Relaxed surfaces of ScFeRh2 (P4/mmm)

Miller indices refer to the conventional cell with roughly a = 4.4 Å, c = 3.1 Å. A slab's termination, or an adsorbate's site, needn't be the most stable one. Unless it was free, the lattice is the bulk crystal's, which may come from another functional.

A (111) slab (10 Fe, 20 Rh and 10 Sc atoms), relaxed in r2SCAN:
40
Lattice="6.0819 0 0 0 8.8226 0 0 0 23.7118" pbc="T T F"
Sc 0 0.043 7.255
Sc 3.041 4.454 7.255
Fe 3.041 0.088 7.554
Rh 1.553 2.248 7.6
Rh 4.528 2.248 7.6
Fe 0 4.5 7.554
Rh 1.487 6.659 7.6
Rh 4.594 6.659 7.6
Rh 1.495 0.087 9.636
Rh 4.587 0.087 9.636
Rh 1.546 4.499 9.636
Rh 4.536 4.499 9.636
Sc 0 2.293 9.652
Fe 3.041 2.31 9.653
Fe 0 6.721 9.653
Sc 3.041 6.704 9.652
Fe 0 0.219 11.856
Sc 3.041 0.219 11.856
Rh 1.52 2.424 11.856
Rh 4.561 2.424 11.856
Sc 0 4.63 11.856
Fe 3.041 4.63 11.856
Rh 1.52 6.836 11.856
Rh 4.561 6.836 11.856
Rh 1.495 0.35 14.075
Rh 4.587 0.35 14.075
Fe 0 2.539 14.059
Sc 3.041 2.556 14.06
Rh 1.546 4.761 14.075
Rh 4.536 4.761 14.075
Sc 0 6.967 14.06
Fe 3.041 6.95 14.059
Rh 1.487 2.601 16.111
Rh 4.594 2.601 16.111
Rh 1.553 7.012 16.111
Rh 4.528 7.012 16.111
Fe 3.041 0.349 16.157
Fe 0 4.761 16.157
Sc 0 0.395 16.457
Sc 3.041 4.806 16.457

A (101) slab (10 Fe, 20 Rh and 10 Sc atoms), relaxed in r2SCAN with the first 16 atoms held:
40
Lattice="6.8703 0 0 1.4864 6.7076 0 0 0 26.4426" pbc="T T F"
Fe 5.384 1.564 11.298
Rh 7.473 3.241 11.298
Fe 2.692 4.918 11.298
Rh 4.781 6.595 11.298
Sc 1.205 0.968 12.58
Rh 3.295 2.644 12.58
Sc 5.384 4.321 12.58
Rh 7.473 5.998 12.58
Fe 3.897 0.371 13.863
Rh 5.987 2.048 13.863
Fe 1.205 3.725 13.863
Rh 3.295 5.402 13.863
Rh 1.808 1.451 15.145
Sc 3.897 3.128 15.145
Rh 5.987 4.805 15.145
Sc 8.076 6.482 15.145
Sc 0.052 0.042 7.389
Sc 4.231 3.396 7.389
Rh 2.093 1.68 7.701
Rh 6.271 5.034 7.701
Rh 4.869 1.151 8.683
Fe 6.892 2.775 8.718
Rh 2.177 4.504 8.683
Fe 4.2 6.129 8.718
Rh 0.612 0.491 10.003
Sc 2.729 2.19 10.016
Rh 4.79 3.845 10.003
Sc 6.907 5.544 10.016
Rh 4.48 0.839 16.402
Fe 6.583 2.527 16.383
Rh 1.788 4.193 16.402
Fe 3.892 5.881 16.383
Rh 0.235 0.189 17.719
Rh 4.413 3.542 17.719
Sc 2.352 1.888 17.804
Sc 6.53 5.241 17.804
Rh 7.161 2.991 18.745
Rh 4.469 6.344 18.745
Fe 5.159 1.384 18.773
Fe 2.467 4.738 18.773

A (112) slab (16 Fe, 32 Rh and 16 Sc atoms), relaxed in r2SCAN:
64
Lattice="6.0819 0 0 0 13.7406 0 0 0 26.2157" pbc="T T F"
Rh 1.535 10.628 7.76
Rh 4.547 10.628 7.76
Sc 3.041 12.665 7.998
Sc 3.041 5.747 8.106
Fe 0 12.593 8.338
Fe 0 6.066 8.668
Rh 1.659 7.814 8.819
Rh 4.423 7.814 8.819
Rh 1.486 0.835 9.054
Rh 4.595 0.835 9.054
Sc 0 2.979 9.32
Fe 3.041 2.866 9.605
Sc 0 9.757 9.564
Fe 3.041 9.917 9.65
Rh 1.603 4.945 10.208
Rh 4.479 4.945 10.208
Rh 1.531 11.915 10.313
Rh 4.55 11.915 10.313
Fe 0 7.124 10.874
Sc 3.041 7.147 10.941
Sc 3.041 0.249 11.037
Fe 0 0.286 11.04
Rh 1.508 2.393 11.669
Rh 4.574 2.393 11.669
Rh 1.52 9.236 11.71
Rh 4.562 9.236 11.71
Fe 3.041 4.444 12.435
Sc 0 4.458 12.353
Sc 0 11.329 12.409
Fe 3.041 11.326 12.426
Rh 1.52 6.544 13.063
Rh 4.561 6.544 13.063
Rh 1.52 13.424 13.152
Rh 4.561 13.424 13.152
Fe 0 1.782 13.779
Fe 0 8.641 13.79
Sc 3.041 8.638 13.806
Sc 3.041 1.768 13.863
Rh 1.533 3.834 14.546
Rh 4.549 3.834 14.546
Rh 1.521 10.731 14.505
Rh 4.561 10.731 14.505
Fe 3.041 5.94 15.175
Sc 0 5.978 15.178
Sc 0 12.82 15.275
Fe 3.041 12.844 15.341
Rh 1.509 8.052 15.902
Rh 4.572 8.052 15.902
Rh 1.438 1.282 16.007
Rh 4.644 1.282 16.007
Fe 0 3.36 16.61
Fe 0 10.05 16.565
Sc 3.041 10.21 16.65
Sc 3.041 3.248 16.895
Rh 1.554 5.392 17.161
Rh 4.527 5.392 17.161
Rh 1.382 12.153 17.396
Rh 4.7 12.153 17.396
Fe 3.041 0.161 17.547
Fe 3.041 7.375 17.877
Sc 0 0.48 18.109
Sc 0 7.303 18.217
Rh 1.506 9.34 18.455
Rh 4.576 9.34 18.455
